Relaxed structures from a DFT study of Et2O adsorbed on bare Cu(111)

They can include metastable forms and reference structures, such as a clean host or a free molecule. Learned potentials proposed many of the starting structures, and made any amorphous part.

A slab (C4Cu64H10O), relaxed in r2SCAN+rVV10 with the first 32 atoms held:
79
Lattice="10.07 0 0 -5.035 8.7209 0 0 0 27" pbc="T T F"
Cu 0 1.454 5
Cu 2.518 1.454 5
Cu 5.035 1.454 5
Cu 7.553 1.454 5
Cu -1.259 3.634 5
Cu 1.259 3.634 5
Cu 3.776 3.634 5
Cu 6.294 3.634 5
Cu -2.518 5.814 5
Cu 0 5.814 5
Cu 2.518 5.814 5
Cu 5.035 5.814 5
Cu -3.776 7.994 5
Cu -1.259 7.994 5
Cu 1.259 7.994 5
Cu 3.776 7.994 5
Cu 1.259 0.727 7.056
Cu 3.776 0.727 7.056
Cu 6.294 0.727 7.056
Cu 8.811 0.727 7.056
Cu 0 2.907 7.056
Cu 2.518 2.907 7.056
Cu 5.035 2.907 7.056
Cu 7.553 2.907 7.056
Cu -1.259 5.087 7.056
Cu 1.259 5.087 7.056
Cu 3.776 5.087 7.056
Cu 6.294 5.087 7.056
Cu -2.518 7.267 7.056
Cu 0 7.267 7.056
Cu 2.518 7.267 7.056
Cu 5.035 7.267 7.056
Cu 2.478 0.02 9.089
Cu 4.997 0.023 9.092
Cu 7.519 0.022 9.09
Cu 10.032 0.02 9.093
Cu 1.22 2.2 9.09
Cu 3.739 2.202 9.096
Cu 6.257 2.202 9.098
Cu 8.775 2.198 9.09
Cu -0.038 4.397 9.121
Cu 2.482 4.381 9.092
Cu 4.998 4.383 9.096
Cu 7.513 4.382 9.092
Cu -1.283 6.554 9.122
Cu 1.208 6.555 9.122
Cu 3.74 6.563 9.092
Cu 6.256 6.564 9.092
Cu -0.047 1.477 11.125
Cu 2.47 1.48 11.127
Cu 4.987 1.486 11.129
Cu 7.506 1.48 11.133
Cu -1.321 3.642 11.102
Cu 1.225 3.644 11.108
Cu 3.734 3.659 11.128
Cu 6.243 3.659 11.133
Cu -2.585 5.837 11.113
Cu 2.49 5.838 11.114
Cu 4.988 5.842 11.133
Cu -3.827 8.022 11.124
Cu -1.314 8.041 11.107
Cu 1.222 8.042 11.103
Cu 3.731 8.021 11.129
Cu -0.046 5.841 11.243
O -0.06 5.842 13.4
H -1.113 4.113 13.544
H 0.989 7.572 13.557
H 1.301 3.521 13.658
H -1.426 8.162 13.651
C -0.429 4.689 14.178
C 0.3 6.993 14.184
C 0.777 3.863 14.558
C -0.911 7.817 14.555
H 0.464 2.981 15.12
H -0.992 5.022 15.057
H 0.855 6.659 15.067
H -0.604 8.697 15.123
H 1.483 4.429 15.169
H -1.622 7.247 15.156

A slab (C4Cu64H10O), relaxed in r2SCAN+rVV10 with the first 32 atoms held:
79
Lattice="10.07 0 0 -5.035 8.7209 0 0 0 27" pbc="T T F"
Cu 0 1.454 5
Cu 2.518 1.454 5
Cu 5.035 1.454 5
Cu 7.553 1.454 5
Cu -1.259 3.634 5
Cu 1.259 3.634 5
Cu 3.776 3.634 5
Cu 6.294 3.634 5
Cu -2.518 5.814 5
Cu 0 5.814 5
Cu 2.518 5.814 5
Cu 5.035 5.814 5
Cu -3.776 7.994 5
Cu -1.259 7.994 5
Cu 1.259 7.994 5
Cu 3.776 7.994 5
Cu 1.259 0.727 7.056
Cu 3.776 0.727 7.056
Cu 6.294 0.727 7.056
Cu 8.811 0.727 7.056
Cu 0 2.907 7.056
Cu 2.518 2.907 7.056
Cu 5.035 2.907 7.056
Cu 7.553 2.907 7.056
Cu -1.259 5.087 7.056
Cu 1.259 5.087 7.056
Cu 3.776 5.087 7.056
Cu 6.294 5.087 7.056
Cu -2.518 7.267 7.056
Cu 0 7.267 7.056
Cu 2.518 7.267 7.056
Cu 5.035 7.267 7.056
Cu 2.467 0.014 9.123
Cu 4.999 0.023 9.092
Cu 7.515 0.024 9.091
Cu 10.046 0.013 9.123
Cu 1.222 2.203 9.092
Cu 3.742 2.201 9.092
Cu 6.257 2.201 9.093
Cu 8.771 2.202 9.088
Cu -0.038 4.382 9.096
Cu 2.481 4.383 9.098
Cu 5 4.38 9.092
Cu 7.515 4.379 9.089
Cu -1.293 6.562 9.091
Cu 1.222 6.563 9.096
Cu 3.738 6.562 9.094
Cu 6.256 6.577 9.122
Cu -0.058 1.503 11.104
Cu 2.479 1.499 11.108
Cu 4.992 1.481 11.126
Cu 7.504 1.482 11.127
Cu -1.307 3.661 11.131
Cu 1.21 3.667 11.13
Cu 3.73 3.66 11.128
Cu 6.249 3.657 11.125
Cu -2.549 5.822 11.104
Cu -0.043 5.839 11.131
Cu 2.465 5.84 11.13
Cu 4.976 5.826 11.108
Cu -1.285 8.018 11.113
Cu 1.212 8.022 11.132
Cu 3.708 8.019 11.114
Cu -3.823 8.021 11.244
O -3.832 8.028 13.401
H 0.099 1.003 13.544
H -2.728 6.333 13.558
H 2.493 1.668 13.66
H 4.947 5.666 13.654
C 0.799 0.448 14.179
C -3.434 6.889 14.185
C 1.979 1.311 14.56
C 5.453 6.027 14.557
H 0.246 0.099 15.057
H 1.638 2.184 15.12
H 5.788 5.156 15.125
H -2.889 7.241 15.067
H 2.7 0.768 15.173
H 4.725 6.573 15.16

A slab (C4Cu64H10O), relaxed in r2SCAN+rVV10 with the first 32 atoms held:
79
Lattice="10.07 0 0 -5.035 8.7209 0 0 0 27" pbc="T T F"
Cu 0 1.454 5
Cu 2.518 1.454 5
Cu 5.035 1.454 5
Cu 7.553 1.454 5
Cu -1.259 3.634 5
Cu 1.259 3.634 5
Cu 3.776 3.634 5
Cu 6.294 3.634 5
Cu -2.518 5.814 5
Cu 0 5.814 5
Cu 2.518 5.814 5
Cu 5.035 5.814 5
Cu -3.776 7.994 5
Cu -1.259 7.994 5
Cu 1.259 7.994 5
Cu 3.776 7.994 5
Cu 1.259 0.727 7.056
Cu 3.776 0.727 7.056
Cu 6.294 0.727 7.056
Cu 8.811 0.727 7.056
Cu 0 2.907 7.056
Cu 2.518 2.907 7.056
Cu 5.035 2.907 7.056
Cu 7.553 2.907 7.056
Cu -1.259 5.087 7.056
Cu 1.259 5.087 7.056
Cu 3.776 5.087 7.056
Cu 6.294 5.087 7.056
Cu -2.518 7.267 7.056
Cu 0 7.267 7.056
Cu 2.518 7.267 7.056
Cu 5.035 7.267 7.056
Cu 2.48 0.022 9.095
Cu 4.997 0.021 9.098
Cu 7.514 0.023 9.105
Cu 10.034 0.022 9.095
Cu 1.221 2.203 9.095
Cu 3.738 2.201 9.096
Cu 6.257 2.2 9.105
Cu 8.773 2.202 9.101
Cu -0.037 4.381 9.096
Cu 2.478 4.381 9.092
Cu 4.997 4.381 9.094
Cu 7.516 4.383 9.097
Cu -1.296 6.562 9.096
Cu 1.221 6.562 9.096
Cu 3.738 6.562 9.094
Cu 6.256 6.562 9.097
Cu -0.044 1.482 11.127
Cu 2.465 1.481 11.126
Cu 4.978 1.48 11.127
Cu 7.511 1.484 11.142
Cu -1.304 3.663 11.127
Cu 1.211 3.661 11.129
Cu 3.724 3.664 11.12
Cu 6.247 3.668 11.121
Cu -2.565 5.843 11.128
Cu -0.049 5.838 11.126
Cu 2.47 5.836 11.12
Cu 4.987 5.841 11.123
Cu -3.822 8.021 11.127
Cu -1.313 8.018 11.125
Cu 1.206 8.014 11.127
Cu 3.736 8.018 11.12
H 5.091 1.504 13.374
H 1.289 8.092 13.369
H 6.464 3.613 13.595
H 3.801 8.223 13.6
O 6.911 1.132 14.288
C 5.645 1.759 14.307
C 1.784 8.443 14.305
C 5.837 3.248 14.418
H 4.875 3.762 14.363
H 3.131 6.773 14.363
C 3.168 7.862 14.42
H 5.043 1.367 15.141
H 1.14 8.117 15.136
H 6.329 3.508 15.356
H 3.637 8.156 15.361

A slab (C4Cu64H10O), relaxed in r2SCAN+rVV10 with the first 32 atoms held:
79
Lattice="10.07 0 0 -5.035 8.7209 0 0 0 27" pbc="T T F"
Cu 0 1.454 5
Cu 2.518 1.454 5
Cu 5.035 1.454 5
Cu 7.553 1.454 5
Cu -1.259 3.634 5
Cu 1.259 3.634 5
Cu 3.776 3.634 5
Cu 6.294 3.634 5
Cu -2.518 5.814 5
Cu 0 5.814 5
Cu 2.518 5.814 5
Cu 5.035 5.814 5
Cu -3.776 7.994 5
Cu -1.259 7.994 5
Cu 1.259 7.994 5
Cu 3.776 7.994 5
Cu 1.259 0.727 7.056
Cu 3.776 0.727 7.056
Cu 6.294 0.727 7.056
Cu 8.811 0.727 7.056
Cu 0 2.907 7.056
Cu 2.518 2.907 7.056
Cu 5.035 2.907 7.056
Cu 7.553 2.907 7.056
Cu -1.259 5.087 7.056
Cu 1.259 5.087 7.056
Cu 3.776 5.087 7.056
Cu 6.294 5.087 7.056
Cu -2.518 7.267 7.056
Cu 0 7.267 7.056
Cu 2.518 7.267 7.056
Cu 5.035 7.267 7.056
Cu 2.466 0.014 9.124
Cu 5 0.023 9.09
Cu 7.514 0.024 9.088
Cu 10.047 0.013 9.123
Cu 1.224 2.203 9.092
Cu 3.741 2.201 9.095
Cu 6.256 2.201 9.093
Cu 8.771 2.201 9.088
Cu -0.037 4.381 9.095
Cu 2.481 4.383 9.098
Cu 5 4.381 9.095
Cu 7.514 4.379 9.088
Cu -1.293 6.561 9.089
Cu 1.223 6.563 9.096
Cu 3.739 6.561 9.095
Cu 6.255 6.578 9.123
Cu -0.055 1.501 11.102
Cu 2.479 1.495 11.117
Cu 4.991 1.479 11.129
Cu 7.504 1.482 11.124
Cu -1.306 3.659 11.128
Cu 1.213 3.666 11.127
Cu 3.731 3.66 11.134
Cu 6.248 3.657 11.123
Cu -2.549 5.822 11.101
Cu -0.041 5.837 11.128
Cu 2.468 5.841 11.133
Cu 4.978 5.829 11.117
Cu -1.281 8.016 11.106
Cu 1.213 8.022 11.131
Cu 3.707 8.02 11.108
Cu -3.821 8.021 11.255
O -3.82 8.028 13.422
H -1.887 7.428 13.574
H 4.319 8.632 13.571
H 0.716 1.943 13.704
H 6.757 5.392 13.693
C -2.782 7.412 14.206
C -4.858 8.644 14.206
C 0.539 1.337 14.598
C -3.141 5.995 14.59
H -2.584 8.037 15.082
H 5.01 8.015 15.079
H 1.437 1.369 15.217
H -0.281 1.792 15.157
H -2.322 5.54 15.151
H 6.029 5.957 15.206

The free adsorbate (C4H10O), relaxed in r2SCAN+rVV10:
15
C4H10O
C -0.773 -1.986 0.167
C 0.406 -1.12 -0.239
O 0.005 -0.001 -1.017
C -0.404 1.119 -0.246
C 0.771 1.987 0.169
H -1.304 -2.337 -0.718
H -0.429 -2.855 0.734
H -1.477 -1.436 0.793
H 0.966 -0.79 0.646
H 1.095 -1.689 -0.866
H -1.087 1.687 -0.881
H -0.973 0.792 0.634
H 0.423 2.857 0.73
H 1.311 2.335 -0.711
H 1.469 1.438 0.804

A slab (C4Cu64H10O), relaxed in rev-vdW-DF2 with the first 32 atoms held:
79
Lattice="10.204 0 0 -5.102 8.8369 0 0 0 27.3591" pbc="T T F"
Cu 0 1.473 5.066
Cu 2.551 1.473 5.066
Cu 5.102 1.473 5.066
Cu 7.653 1.473 5.066
Cu -1.276 3.682 5.066
Cu 1.276 3.682 5.066
Cu 3.826 3.682 5.066
Cu 6.378 3.682 5.066
Cu -2.551 5.891 5.066
Cu 0 5.891 5.066
Cu 2.551 5.891 5.066
Cu 5.102 5.891 5.066
Cu -3.826 8.1 5.066
Cu -1.276 8.1 5.066
Cu 1.276 8.1 5.066
Cu 3.826 8.1 5.066
Cu 1.276 0.737 7.15
Cu 3.826 0.737 7.15
Cu 6.378 0.737 7.15
Cu 8.928 0.737 7.15
Cu 0 2.946 7.15
Cu 2.551 2.946 7.15
Cu 5.102 2.946 7.15
Cu 7.653 2.946 7.15
Cu -1.276 5.155 7.15
Cu 1.276 5.155 7.15
Cu 3.826 5.155 7.15
Cu 6.378 5.155 7.15
Cu -2.551 7.364 7.15
Cu 0 7.364 7.15
Cu 2.552 7.364 7.15
Cu 5.102 7.364 7.15
Cu 2.504 0.012 9.24
Cu 5.069 0.021 9.21
Cu 7.619 0.022 9.21
Cu 10.183 0.011 9.24
Cu 1.242 2.23 9.21
Cu 3.796 2.228 9.21
Cu 6.344 2.228 9.213
Cu 8.891 2.229 9.206
Cu -0.035 4.438 9.214
Cu 2.517 4.439 9.216
Cu 5.07 4.436 9.21
Cu 7.618 4.435 9.207
Cu -1.306 6.647 9.209
Cu 1.242 6.648 9.215
Cu 3.791 6.647 9.212
Cu 6.343 6.663 9.239
Cu -0.052 1.518 11.248
Cu -2.576 5.898 11.249
Cu 2.517 1.513 11.255
Cu 5.064 1.497 11.276
Cu 7.61 1.498 11.276
Cu -1.318 3.706 11.279
Cu 1.233 3.711 11.278
Cu 3.786 3.706 11.277
Cu 6.338 3.703 11.274
Cu -0.037 5.913 11.279
Cu 2.506 5.914 11.279
Cu 5.05 5.902 11.255
Cu -1.297 8.121 11.261
Cu 1.235 8.126 11.281
Cu 3.766 8.122 11.262
Cu -3.867 8.125 11.393
O -3.875 8.134 13.615
H 0.031 0.941 13.739
H -2.678 6.491 13.751
H 2.396 1.734 13.918
H 5.16 5.696 13.915
C 0.749 0.415 14.393
C -3.401 7.017 14.399
C 1.875 1.343 14.808
C 5.674 6.091 14.808
H 0.187 0.034 15.263
H -2.846 7.401 15.273
H 2.614 0.836 15.446
H 1.468 2.199 15.366
H 6.077 5.236 15.373
H 4.93 6.599 15.438

A slab (C4Cu64H10O), relaxed in vdW-DF2 with the first 32 atoms held:
79
Lattice="10.6168 0 0 -5.3084 9.1944 0 0 0 28.4661" pbc="T T F"
Cu 0 1.533 5.271
Cu 2.655 1.533 5.271
Cu 5.308 1.533 5.271
Cu 7.963 1.533 5.271
Cu -1.327 3.831 5.271
Cu 1.327 3.831 5.271
Cu 3.981 3.831 5.271
Cu 6.636 3.831 5.271
Cu -2.655 6.13 5.271
Cu 0 6.13 5.271
Cu 2.655 6.13 5.271
Cu 5.308 6.13 5.271
Cu -3.981 8.428 5.271
Cu -1.327 8.428 5.271
Cu 1.327 8.428 5.271
Cu 3.981 8.428 5.271
Cu 1.327 0.766 7.439
Cu 3.981 0.766 7.439
Cu 6.636 0.766 7.439
Cu 9.289 0.766 7.439
Cu 0 3.065 7.439
Cu 2.655 3.065 7.439
Cu 5.308 3.065 7.439
Cu 7.963 3.065 7.439
Cu -1.327 5.363 7.439
Cu 1.327 5.363 7.439
Cu 3.981 5.363 7.439
Cu 6.636 5.363 7.439
Cu -2.655 7.662 7.439
Cu 0 7.662 7.439
Cu 2.655 7.662 7.439
Cu 5.308 7.662 7.439
Cu 2.617 0.005 9.613
Cu 5.286 0.015 9.582
Cu 7.938 0.016 9.582
Cu 10.606 0.006 9.613
Cu 1.304 2.314 9.58
Cu 3.962 2.311 9.58
Cu 6.613 2.311 9.585
Cu 9.262 2.312 9.578
Cu -0.025 4.612 9.587
Cu 2.63 4.612 9.587
Cu 5.287 4.609 9.58
Cu 7.938 4.608 9.578
Cu -1.348 6.91 9.58
Cu 1.303 6.91 9.587
Cu 3.956 6.91 9.582
Cu 6.612 6.926 9.612
Cu 5.288 1.546 11.741
Cu 7.938 1.547 11.743
Cu -0.034 1.567 11.713
Cu 2.639 1.564 11.714
Cu -1.352 3.844 11.746
Cu 1.302 3.849 11.743
Cu 3.959 3.844 11.741
Cu 6.613 3.842 11.74
Cu -2.663 6.125 11.713
Cu -0.021 6.142 11.745
Cu 2.626 6.142 11.744
Cu 5.272 6.128 11.715
Cu -1.332 8.439 11.725
Cu 1.303 8.443 11.747
Cu 3.938 8.44 11.726
Cu -4.005 8.442 11.854
O -4.007 8.445 14.291
H 0.24 0.991 14.43
H -2.946 6.705 14.438
H 2.66 1.607 14.616
H 5.25 6.088 14.611
C 0.906 0.42 15.081
C -3.616 7.277 15.084
C 2.111 1.265 15.498
C 5.793 6.432 15.495
H 0.327 0.089 15.949
H -3.042 7.609 15.955
H 2.798 0.704 16.135
H 1.772 2.144 16.053
H 6.129 5.553 16.054
H 5.103 6.994 16.128

The free adsorbate (C4H10O), relaxed in rev-vdW-DF2:
15
C4H10O
C 2.25 0.014 -0.906
C 1.212 0.345 0.146
O -0.045 -0.162 -0.281
C -1.084 0.109 0.651
C -2.378 -0.465 0.114
H 1.982 0.469 -1.869
H 3.236 0.393 -0.602
H 2.324 -1.073 -1.046
H 1.484 -0.104 1.123
H 1.142 1.442 0.298
H -0.831 -0.34 1.633
H -1.172 1.204 0.805
H -3.201 -0.27 0.815
H -2.289 -1.551 -0.027
H -2.629 -0.01 -0.854

The free adsorbate (C4H10O), relaxed in vdW-DF2:
15
C4H10O
C 2.271 0.014 -0.916
C 1.236 0.352 0.153
O -0.045 -0.159 -0.277
C -1.104 0.115 0.666
C -2.4 -0.471 0.115
H 2 0.471 -1.869
H 3.254 0.387 -0.619
H 2.337 -1.066 -1.057
H 1.507 -0.101 1.118
H 1.167 1.439 0.301
H -0.854 -0.332 1.639
H -1.195 1.201 0.81
H -3.224 -0.279 0.806
H -2.306 -1.549 -0.021
H -2.644 -0.021 -0.849
